Relaxed point defects in Si18C20N4Al5P (Pm)

Each is one defect in a periodic cell, named by the atoms that it adds and removes. Nearby atoms may have rearranged, and its site needn't be the most stable one. Unless it was free, the lattice is the bulk crystal's, which may come from another functional.

N in place of one Si atom (Al20C80N17P4Si71, charge -3), loosely relaxed in r2SCAN:
192
Lattice="10.6704 -6.1731 -0.0008 10.6704 6.1731 -0.0008 -0.0091 0 15.1187" pbc="T T T"
Si 10.684 -6.156 -0.001
Si 13.377 -1.538 0.031
Si 10.683 -0.016 -0.001
Si 2.709 1.538 0.031
Si 10.728 -3.085 0.1
C 13.463 -1.361 1.81
C 2.797 1.36 1.808
C 5.339 -3.087 1.878
C 7.997 -1.539 1.895
C 0.01 0.003 1.902
C 5.378 -0.01 1.892
C 10.681 -0.001 1.902
C 16.047 0.009 1.891
C 8.015 1.543 1.888
C 18.667 1.539 1.894
C 13.337 1.568 1.878
C 5.351 3.087 1.875
C 10.674 3.087 1.88
C 8.015 4.631 1.888
C 13.337 4.606 1.877
C 10.671 -3.087 2.067
Si 15.091 -1.542 2.449
Si 4.423 1.541 2.449
Si 9.771 -4.636 2.508
Si 7.109 -3.087 2.484
Si 4.449 -1.536 2.465
Si 9.772 -1.538 2.507
Si 1.822 0.023 2.457
Si 7.119 -0.005 2.489
Si 12.492 -0.022 2.456
Si 17.789 0.004 2.488
Si 9.797 1.539 2.483
Si 15.118 1.535 2.464
Si 7.104 3.086 2.476
Si 12.457 3.087 2.468
Si 9.797 4.635 2.483
N 11.992 -3.106 2.723
N 12.22 -3.089 4.228
N 12.449 0.01 4.25
N 9.726 -4.657 4.291
N 7.081 -3.087 4.265
N 15.095 -1.551 4.25
N 4.436 -1.541 4.256
N 9.727 -1.517 4.291
N 1.779 -0.012 4.25
N 7.115 0.01 4.273
N 17.784 -0.011 4.272
N 4.425 1.55 4.251
N 9.774 1.548 4.266
N 15.106 1.54 4.255
N 7.091 3.086 4.256
N 12.428 3.086 4.252
N 9.774 4.625 4.265
Al 13.268 -1.598 4.849
Al 13.269 -4.577 4.852
Al 15.964 -3.087 4.938
Al 5.321 0.019 4.948
Al 15.991 -0.02 4.947
Al 13.322 1.545 4.947
Al 13.323 4.628 4.947
Al 10.553 -3.087 4.994
Al 7.968 -1.544 4.975
Al 0.011 0.004 4.956
Al 10.681 -0.004 4.955
Al 18.638 1.543 4.974
Al 7.994 1.56 4.962
Al 10.656 3.087 4.958
Al 15.972 3.086 4.953
Al 7.994 4.613 4.962
C 7.975 -4.512 6.94
C 13.308 -4.505 6.876
C 15.905 -3.086 6.947
C 7.975 -1.661 6.94
C 13.307 -1.668 6.875
C 0.101 -0.001 6.892
C 5.435 0.001 6.885
C 10.771 0.002 6.891
C 16.105 0 6.885
C 7.986 1.662 6.929
C 13.317 1.662 6.918
C 7.986 4.512 6.929
C 13.317 4.512 6.918
C 10.54 -3.086 6.984
C 10.571 3.087 6.96
C 15.9 3.087 6.956
Si 11.548 -4.624 7.521
P 8.836 -3.086 7.539
P 14.174 -3.087 7.483
Si 6.208 -1.541 7.536
Si 11.549 -1.548 7.522
Si 16.882 -1.544 7.527
Al 3.562 0.012 7.518
Al 8.909 -0.001 7.543
Al 14.233 -0.012 7.517
Al 19.58 0.002 7.543
Si 6.211 1.545 7.528
Si 11.55 1.541 7.533
Si 16.878 1.542 7.536
P 8.852 3.087 7.519
P 14.18 3.087 7.511
Si 11.551 4.633 7.534
C 11.55 -4.628 9.439
C 8.875 -3.086 9.399
C 14.21 -3.086 9.363
C 6.215 -1.542 9.443
C 11.55 -1.544 9.439
C 16.885 -1.543 9.437
C 6.214 1.544 9.438
C 11.55 1.542 9.443
C 16.884 1.543 9.443
C 8.881 3.087 9.382
C 14.209 3.086 9.371
C 11.55 4.632 9.443
C 3.542 0.002 9.511
C 8.884 -0.002 9.529
C 14.213 -0.002 9.51
C 19.555 0.002 9.528
Si 9.776 -4.644 10.074
Si 7.095 -3.086 10.065
Si 12.432 -3.086 10.056
Si 4.437 -1.526 10.051
Si 9.777 -1.528 10.075
Si 15.105 -1.529 10.054
Si 1.777 0.005 10.074
Si 7.114 0.001 10.072
Si 12.448 -0.004 10.074
Si 17.784 0 10.071
Si 4.434 1.529 10.055
Si 9.774 1.527 10.066
Si 15.106 1.527 10.051
Si 7.093 3.087 10.052
Si 12.428 3.087 10.054
Si 9.774 4.648 10.066
C 9.791 -4.614 11.986
C 7.136 -3.085 11.975
C 12.461 -3.085 11.966
C 4.453 -1.56 11.951
C 9.791 -1.557 11.987
C 15.118 -1.556 11.961
C 1.765 0.005 11.981
C 7.102 -0.001 11.979
C 12.436 -0.002 11.981
C 17.773 0.003 11.978
C 4.448 1.558 11.963
C 9.783 1.557 11.976
C 15.123 1.562 11.951
C 7.121 3.088 11.96
C 12.458 3.088 11.961
C 9.783 4.618 11.976
Si 11.57 -4.62 12.619
Si 8.912 -3.086 12.63
Si 14.232 -3.086 12.607
Si 11.57 -1.551 12.619
Si 6.227 -1.548 12.589
Si 16.892 -1.543 12.587
Si 3.559 -0.007 12.569
Si 8.89 -0.002 12.583
Si 14.23 0.008 12.569
Si 19.561 0.004 12.582
Si 6.222 1.545 12.588
Si 11.563 1.543 12.592
Si 16.897 1.55 12.588
Si 8.892 3.087 12.593
Si 14.235 3.088 12.583
Si 11.563 4.632 12.592
C 3.569 -0.011 14.442
C 14.239 0.013 14.442
C 11.578 -4.621 14.516
C 8.922 -3.086 14.541
C 14.24 -3.085 14.486
C 6.233 -1.548 14.484
C 11.578 -1.549 14.515
C 16.898 -1.541 14.484
C 8.897 -0.001 14.487
C 19.567 0.002 14.486
C 6.228 1.541 14.484
C 11.563 1.541 14.49
C 16.903 1.55 14.483
C 8.892 3.088 14.488
C 14.232 3.088 14.473
C 11.562 4.633 14.49
Si 8.013 -4.626 15.115
Si 5.334 -3.085 15.098
Si 2.683 -1.537 15.094
Si 8.014 -1.546 15.116
Si 5.328 -0.005 15.105
Si 16 0.006 15.103
Si 8.004 1.541 15.099
Si 13.354 1.539 15.094
Si 5.327 3.086 15.107
Si 10.673 3.087 15.099
Si 8.003 4.634 15.099

N in place of one Si atom (Al20C80N17P4Si71, charge +2, atomic moments summing to 0.5 μB), loosely relaxed in r2SCAN:
192
Lattice="10.6704 -6.1731 -0.0008 10.6704 6.1731 -0.0008 -0.0091 0 15.1187" pbc="T T T"
C 10.676 -6.166 1.886
C 8.001 -4.63 1.884
C 10.67 -3.093 1.876
C 8.012 -1.551 1.889
C 2.668 -1.54 1.885
C 13.34 -1.548 1.877
C 5.347 -0.006 1.875
C 10.676 -0.009 1.894
C 16.008 -0.002 1.885
C 2.674 1.541 1.882
C 8.01 1.542 1.883
C 13.34 1.542 1.882
C 5.339 3.088 1.868
C 10.669 3.094 1.892
C 16.001 3.086 1.881
C 8.012 4.632 1.892
Si 9.778 -4.627 2.482
Si 7.105 -3.086 2.481
Si 12.444 -3.089 2.474
Si 9.791 -1.558 2.501
Si 4.448 -1.541 2.482
Si 15.119 -1.549 2.48
Si 1.782 0.002 2.49
Si 7.131 -0.004 2.485
Si 12.461 -0.004 2.487
Si 17.788 -0.001 2.487
Si 4.464 1.54 2.466
Si 9.789 1.541 2.49
Si 15.117 1.541 2.485
Si 7.116 3.084 2.476
Si 12.448 3.086 2.481
Si 9.792 4.645 2.502
N 4.484 1.538 4.234
N 9.764 -4.622 4.268
N 7.09 -3.085 4.258
N 12.434 -3.094 4.253
N 9.804 -1.58 4.296
N 15.119 -1.553 4.259
N 4.445 -1.537 4.262
N 1.787 0.01 4.286
N 7.156 -0.007 4.265
N 12.477 -0.005 4.266
N 17.8 -0.001 4.267
N 9.799 1.544 4.272
N 15.117 1.542 4.262
N 7.117 3.087 4.252
N 12.441 3.091 4.256
N 9.806 4.672 4.305
Al 2.706 1.565 4.909
Al 10.69 -6.099 4.989
Al 7.979 -4.613 4.955
Al 10.683 -3.136 5.003
Al 8.012 -1.568 4.964
Al 13.342 -1.564 4.96
Al 5.37 -0.002 4.952
Al 10.699 -0.013 4.961
Al 16.014 -0.005 4.955
Al 8.016 1.555 4.964
Al 13.34 1.555 4.959
Al 5.339 3.082 4.955
Al 10.67 3.097 4.965
Al 15.984 3.089 4.958
Al 8.006 4.62 4.955
Al 13.341 4.62 4.959
C 2.949 1.648 6.815
C 7.964 -4.526 6.928
C 8.035 -1.687 6.931
C 13.332 -1.683 6.926
C 10.792 -0.054 6.893
C 5.499 -0.01 6.88
C 16.106 -0.006 6.887
C 8.023 1.661 6.928
C 13.323 1.661 6.923
C 8.021 4.523 6.922
C 13.313 4.543 6.927
C 15.974 -3.075 6.95
C 10.585 3.14 6.964
C 15.9 3.096 6.957
C 10.875 -5.878 7.055
C 10.638 -3.334 7.092
P 14.255 -3.074 7.508
Si 6.235 -1.556 7.545
Si 16.898 -1.53 7.542
Al 3.63 -0.019 7.548
Al 14.239 -0.001 7.545
Si 6.252 1.542 7.539
Si 11.565 1.53 7.543
Si 16.842 1.539 7.546
P 8.867 3.088 7.53
P 14.172 3.087 7.524
P 8.808 -3.13 7.574
Si 11.596 -1.589 7.583
Al 8.93 -0.009 7.552
Al 19.459 0.012 7.6
Si 11.58 4.663 7.621
N 11.096 -4.658 7.742
C 11.457 -4.64 9.207
C 8.847 -3.091 9.401
C 14.212 -3.097 9.357
C 6.205 -1.541 9.444
C 16.879 -1.546 9.442
C 6.214 1.539 9.439
C 11.541 1.536 9.442
C 16.873 1.539 9.444
C 8.874 3.084 9.382
C 14.201 3.086 9.377
C 11.536 -1.539 9.452
C 3.536 0.004 9.513
C 8.875 -0.003 9.526
C 14.208 -0.004 9.521
C 19.542 -0.013 9.535
C 11.535 4.615 9.474
Si 12.414 -3.078 9.982
Si 1.764 -0.016 10.019
Si 9.689 -4.643 10.081
Si 7.055 -3.084 10.075
Si 4.423 -1.532 10.063
Si 9.755 -1.521 10.072
Si 15.095 -1.528 10.062
Si 7.107 0 10.076
Si 12.444 0.004 10.08
Si 17.749 -0.006 10.089
Si 4.437 1.526 10.054
Si 9.764 1.522 10.068
Si 15.091 1.525 10.067
Si 7.086 3.08 10.057
Si 12.425 3.069 10.067
Si 9.755 4.624 10.085
C 12.431 -3.113 11.904
C 1.737 0.016 11.935
C 9.77 -4.619 11.961
C 7.102 -3.09 11.968
C 4.429 -1.557 11.966
C 9.763 -1.559 11.969
C 15.1 -1.56 11.965
C 7.087 -0.003 11.98
C 12.421 -0.004 11.981
C 17.756 -0.001 11.983
C 4.437 1.553 11.957
C 9.767 1.554 11.973
C 15.099 1.554 11.971
C 7.109 3.084 11.961
C 12.442 3.083 11.965
C 9.762 4.612 11.976
Si 11.544 -4.63 12.573
Si 8.874 -3.081 12.589
Si 14.213 -3.097 12.564
Si 11.541 -1.555 12.563
Si 16.879 -1.553 12.582
Si 6.206 -1.544 12.585
Si 3.537 0.004 12.55
Si 8.873 -0.001 12.573
Si 14.209 -0.004 12.571
Si 19.542 -0.01 12.575
Si 6.211 1.543 12.578
Si 11.542 1.542 12.589
Si 16.874 1.545 12.589
Si 8.877 3.079 12.594
Si 14.215 3.086 12.59
Si 11.542 4.628 12.571
C 11.549 -4.629 14.472
C 8.878 -3.091 14.483
C 14.209 -3.09 14.469
C 11.55 -1.555 14.471
C 6.214 -1.549 14.484
C 16.885 -1.546 14.482
C 3.543 -0.001 14.465
C 8.883 -0.004 14.48
C 14.217 -0.002 14.478
C 19.553 0.001 14.479
C 6.214 1.543 14.479
C 11.546 1.543 14.491
C 16.881 1.544 14.487
C 8.879 3.085 14.49
C 14.213 3.086 14.487
C 11.55 4.632 14.477
Si 10.658 -3.09 15.087
Si 2.657 -1.541 15.089
Si 7.994 -1.545 15.094
Si 13.327 -1.547 15.084
Si -0.009 0.001 15.089
Si 5.327 -0.003 15.083
Si 10.66 -0.007 15.092
Si 15.994 -0.003 15.091
Si 2.657 1.54 15.084
Si 7.993 1.539 15.093
Si 13.327 1.541 15.093
Si 18.659 1.541 15.092
Si 5.323 3.084 15.083
Si 10.657 3.089 15.096
Si 15.991 3.086 15.094
Si 7.994 4.628 15.095

N in place of one Si atom (Al20C80N17P4Si71, charge -2, atomic moments summing to 0.6 μB), loosely relaxed in r2SCAN:
192
Lattice="10.6704 -6.1731 -0.0008 10.6704 6.1731 -0.0008 -0.0091 0 15.1187" pbc="T T T"
Si 13.37 -1.534 0.028
Si 2.701 1.533 0.03
Si 10.737 -3.086 0.075
C 13.445 -1.363 1.82
C 2.781 1.358 1.818
C 8.01 -4.631 1.893
C 5.343 -3.087 1.879
C 8.009 -1.542 1.893
C 0.007 0.002 1.899
C 5.375 -0.014 1.886
C 10.675 0.001 1.898
C 16.043 0.011 1.886
C 8.011 1.544 1.886
C 13.34 1.571 1.878
C 5.343 3.086 1.875
C 10.672 3.087 1.882
C 8.011 4.629 1.886
C 13.34 4.599 1.878
C 10.689 -3.083 2.059
Si 9.776 -4.639 2.524
Si 7.115 -3.086 2.487
Si 4.448 -1.539 2.475
Si 9.775 -1.532 2.525
Si 15.088 -1.541 2.458
Si 1.822 0.008 2.46
Si 7.123 -0.003 2.488
Si 12.489 -0.009 2.461
Si 17.794 0.002 2.487
Si 4.42 1.537 2.457
Si 9.789 1.542 2.485
Si 15.118 1.538 2.475
Si 7.1 3.086 2.476
Si 12.455 3.086 2.473
Si 9.79 4.632 2.485
N 12.051 -3.086 2.689
N 12.237 -3.084 4.202
N 9.735 -4.657 4.297
N 7.086 -3.087 4.265
N 15.097 -1.55 4.252
N 4.438 -1.542 4.26
N 9.734 -1.515 4.297
N 1.779 -0.016 4.251
N 7.117 0.009 4.27
N 12.449 0.016 4.251
N 17.787 -0.01 4.269
N 4.428 1.549 4.252
N 9.773 1.549 4.264
N 15.108 1.541 4.26
N 7.089 3.086 4.254
N 12.427 3.086 4.252
N 9.773 4.624 4.264
Al 13.277 -4.584 4.853
Al 15.967 -3.087 4.944
Al 13.275 -1.587 4.857
Al 10.563 -3.085 4.996
Al 7.969 -1.543 4.981
Al 0.013 -0.005 4.964
Al 5.325 0.017 4.952
Al 10.682 0.005 4.964
Al 15.995 -0.018 4.952
Al 13.324 1.55 4.955
Al 18.64 1.543 4.98
Al 7.992 1.561 4.964
Al 10.655 3.087 4.963
Al 15.975 3.086 4.961
Al 7.993 4.612 4.964
Al 13.325 4.624 4.954
C 7.976 -4.512 6.942
C 13.303 -4.503 6.871
C 15.904 -3.086 6.948
C 7.976 -1.661 6.942
C 13.303 -1.669 6.874
C 0.101 -0.004 6.895
C 5.435 0.002 6.886
C 10.771 0.005 6.895
C 16.106 -0.001 6.886
C 7.985 1.66 6.928
C 13.317 1.66 6.922
C 7.985 4.513 6.929
C 13.317 4.513 6.922
C 10.546 -3.086 6.982
C 10.569 3.087 6.962
C 15.899 3.086 6.961
Si 11.546 -4.627 7.524
P 8.838 -3.086 7.539
P 14.174 -3.086 7.483
Si 6.208 -1.54 7.538
Si 11.546 -1.545 7.525
Si 16.883 -1.545 7.529
Al 3.562 0.013 7.519
Al 8.909 0 7.546
Al 14.233 -0.012 7.519
Al 19.58 0.001 7.545
Si 6.211 1.546 7.53
Si 11.55 1.544 7.537
Si 16.878 1.541 7.537
P 8.849 3.086 7.52
P 14.178 3.087 7.514
Si 11.551 4.63 7.536
C 11.551 -4.629 9.44
C 8.873 -3.086 9.397
C 14.206 -3.086 9.361
C 6.213 -1.543 9.444
C 11.551 -1.543 9.44
C 16.884 -1.542 9.438
C 6.213 1.542 9.438
C 11.55 1.543 9.445
C 16.883 1.544 9.443
C 8.879 3.087 9.382
C 14.212 3.087 9.374
C 11.551 4.631 9.445
C 3.542 0.004 9.512
C 8.883 -0.002 9.531
C 14.213 -0.004 9.512
C 19.553 0.002 9.53
Si 7.091 3.087 10.049
Si 9.776 -4.643 10.07
Si 7.093 -3.086 10.064
Si 12.429 -3.086 10.056
Si 4.436 -1.525 10.053
Si 9.776 -1.528 10.07
Si 15.104 -1.53 10.052
Si 1.778 0.004 10.073
Si 7.112 0 10.071
Si 12.448 -0.003 10.072
Si 17.783 0.001 10.07
Si 4.433 1.531 10.053
Si 9.774 1.527 10.063
Si 15.106 1.526 10.054
Si 12.429 3.087 10.053
Si 9.774 4.647 10.063
C 9.789 -4.615 11.984
C 7.134 -3.086 11.975
C 12.457 -3.085 11.968
C 4.449 -1.559 11.957
C 9.788 -1.556 11.984
C 15.114 -1.558 11.962
C 1.765 0.003 11.982
C 7.102 0 11.979
C 12.436 -0.002 11.982
C 17.772 0.001 11.978
C 4.444 1.56 11.962
C 9.781 1.558 11.973
C 15.12 1.56 11.957
C 7.12 3.087 11.957
C 12.455 3.087 11.962
C 9.781 4.617 11.973
Si 11.566 -4.623 12.612
Si 8.911 -3.086 12.619
Si 14.228 -3.086 12.605
Si 6.225 -1.547 12.584
Si 11.566 -1.549 12.612
Si 16.89 -1.545 12.581
Si 3.559 -0.004 12.568
Si 8.889 -0.001 12.577
Si 14.229 0.004 12.568
Si 19.56 0.002 12.576
Si 6.219 1.546 12.582
Si 11.56 1.543 12.587
Si 16.896 1.548 12.583
Si 8.89 3.087 12.59
Si 14.232 3.087 12.582
Si 11.56 4.631 12.588
C 3.572 -0.014 14.448
C 14.242 0.014 14.449
C 11.574 -4.627 14.513
C 8.924 -3.086 14.536
C 14.231 -3.086 14.489
C 6.235 -1.55 14.482
C 11.573 -1.545 14.513
C 16.898 -1.544 14.481
C 8.895 -0.001 14.484
C 19.566 0.002 14.483
C 6.227 1.544 14.481
C 11.561 1.545 14.488
C 16.905 1.55 14.482
C 8.889 3.087 14.487
C 14.233 3.087 14.475
C 11.561 4.629 14.488
Si 8.012 -4.628 15.111
Si 5.338 -3.087 15.095
Si 2.678 -1.541 15.095
Si 8.011 -1.545 15.111
Si 0.005 0.007 15.112
Si 5.336 -0.005 15.098
Si 10.674 -0.006 15.111
Si 16.007 0.004 15.097
Si 8.001 1.541 15.098
Si 13.348 1.541 15.094
Si 5.327 3.086 15.102
Si 10.67 3.087 15.099
Si 8.001 4.633 15.098

C in place of one Al atom (Al19C81N16P4Si72, charge +1), loosely relaxed in r2SCAN:
192
Lattice="10.6704 -6.1731 -0.0008 10.6704 6.1731 -0.0008 -0.0091 0 15.1187" pbc="T T T"
C 8.002 -4.63 1.877
C 5.331 -3.085 1.877
C 10.67 -3.089 1.882
C 13.338 -1.551 1.887
C 2.669 -1.541 1.877
C 7.999 -1.54 1.889
C 0.003 -0.001 1.88
C 5.335 0 1.883
C 10.677 0 1.888
C 16.008 0 1.883
C 2.669 1.541 1.877
C 7.999 1.539 1.889
C 13.338 1.55 1.887
C 5.331 3.084 1.876
C 10.67 3.088 1.883
C 8.002 4.629 1.877
Si 9.779 -4.632 2.483
Si 7.107 -3.088 2.48
Si 12.446 -3.1 2.492
Si 4.444 -1.542 2.487
Si 9.781 -1.543 2.487
Si 15.118 -1.545 2.485
Si 1.785 0 2.486
Si 7.105 -0.001 2.507
Si 12.46 -0.001 2.493
Si 17.79 -0.001 2.485
Si 4.445 1.541 2.487
Si 9.781 1.542 2.488
Si 15.118 1.544 2.485
Si 7.107 3.087 2.48
Si 12.447 3.099 2.492
Si 9.778 4.631 2.483
N 9.775 -4.632 4.259
N 7.096 -3.088 4.252
N 12.441 -3.12 4.279
N 4.443 -1.545 4.267
N 9.78 -1.543 4.266
N 15.119 -1.548 4.262
N 1.794 -0.001 4.264
N 7.094 -0.001 4.305
N 12.479 -0.001 4.276
N 17.801 -0.001 4.261
N 4.444 1.544 4.267
N 9.78 1.542 4.266
N 15.118 1.546 4.262
N 7.096 3.087 4.252
N 12.441 3.118 4.28
N 9.775 4.63 4.259
Al 7.997 -4.618 4.964
Al 10.653 -3.093 4.964
Al 15.995 -3.086 4.967
Al 7.996 -1.559 4.966
Al 13.342 -1.577 4.965
Al 2.684 -1.518 5.004
Al 0.007 -0.001 4.956
Al 5.296 -0.001 5.011
Al 10.692 -0.001 4.968
Al 16.019 -0.001 4.958
Al 2.685 1.516 5.004
Al 7.996 1.558 4.966
Al 13.342 1.576 4.966
Al 10.653 3.092 4.965
Al 15.995 3.085 4.967
Al 7.997 4.617 4.964
C 7.981 -4.512 6.924
C 13.322 -1.755 6.923
C 7.961 -1.632 6.925
C 0.096 0 6.883
C 10.809 -0.002 6.895
C 16.103 -0.001 6.884
C 7.96 1.63 6.925
C 13.321 1.753 6.924
C 7.981 4.511 6.924
C 10.591 -3.098 6.954
C 15.921 -3.091 6.965
C 2.798 -1.403 7.038
C 5.15 -0.001 7.019
C 2.798 1.402 7.038
C 10.59 3.097 6.956
C 15.921 3.09 6.965
P 8.84 -3.087 7.52
Si 11.559 -1.563 7.544
Si 16.886 -1.54 7.539
Al 8.931 0 7.546
Al 14.242 0 7.537
Al 19.574 0 7.541
Si 16.886 1.539 7.538
Si 11.557 1.561 7.543
P 8.839 3.086 7.519
Si 11.572 -4.674 7.558
P 14.229 -3.154 7.553
Si 6.174 -1.542 7.566
C 3.586 0 7.599
Si 6.173 1.542 7.566
P 14.229 3.153 7.552
Si 11.571 4.674 7.557
C 3.558 0 9.247
C 11.549 -4.629 9.443
C 8.877 -3.085 9.376
C 14.221 -3.093 9.386
C 11.553 -1.546 9.444
C 16.884 -1.541 9.44
C 11.553 1.546 9.444
C 16.885 1.54 9.44
C 8.877 3.085 9.375
C 14.221 3.093 9.386
C 11.548 4.629 9.442
C 6.224 -1.541 9.45
C 8.891 0 9.524
C 14.211 0 9.514
C 19.552 0 9.52
C 6.224 1.542 9.45
Si 4.443 -1.522 10.014
Si 1.784 0 10.014
Si 4.443 1.523 10.015
Si 9.767 -4.646 10.056
Si 7.094 -3.091 10.053
Si 12.429 -3.085 10.051
Si 9.775 -1.529 10.06
Si 15.109 -1.524 10.056
Si 7.127 0.001 10.073
Si 12.446 0 10.07
Si 17.784 -0.001 10.069
Si 9.774 1.529 10.06
Si 15.11 1.525 10.056
Si 7.095 3.092 10.053
Si 12.428 3.086 10.051
Si 9.767 4.646 10.056
C 4.429 -1.534 11.93
C 1.783 0.001 11.935
C 4.429 1.535 11.931
C 9.775 -4.616 11.964
C 7.113 -3.087 11.959
C 12.449 -3.085 11.953
C 9.775 -1.557 11.969
C 15.108 -1.556 11.964
C 7.1 0 11.975
C 12.428 0.001 11.978
C 17.764 0 11.976
C 9.775 1.558 11.969
C 15.108 1.557 11.964
C 7.114 3.087 11.959
C 12.45 3.086 11.953
C 9.775 4.618 11.964
Si 11.556 -4.627 12.56
Si 8.887 -3.086 12.585
Si 14.22 -3.091 12.566
Si 6.215 -1.541 12.563
Si 11.551 -1.545 12.577
Si 16.885 -1.545 12.576
Si 3.547 0 12.563
Si 8.885 0 12.567
Si 14.214 0.001 12.567
Si 19.551 0.001 12.562
Si 6.215 1.541 12.564
Si 11.55 1.546 12.577
Si 16.885 1.545 12.576
Si 8.887 3.086 12.585
Si 14.22 3.092 12.567
Si 11.556 4.628 12.56
C 11.554 -4.632 14.47
C 8.881 -3.086 14.487
C 14.218 -3.091 14.472
C 6.212 -1.545 14.473
C 11.552 -1.547 14.482
C 16.885 -1.545 14.48
C 3.55 0 14.469
C 8.887 0 14.479
C 14.219 0 14.48
C 19.555 0 14.473
C 6.212 1.545 14.473
C 11.552 1.547 14.482
C 16.885 1.546 14.48
C 8.881 3.086 14.487
C 14.219 3.091 14.472
C 11.554 4.632 14.47
Si 5.324 -3.085 15.087
Si 10.662 -3.089 15.089
Si 2.66 -1.542 15.085
Si 7.992 -1.54 15.09
Si 13.33 -1.546 15.088
Si 18.664 -1.542 15.087
Si -0.007 0 15.083
Si 5.326 0 15.086
Si 10.665 0 15.092
Si 15.998 0 15.088
Si 2.66 1.541 15.085
Si 7.992 1.54 15.09
Si 13.329 1.547 15.089
Si 18.664 1.542 15.087
Si 5.324 3.086 15.086
Si 10.662 3.089 15.089
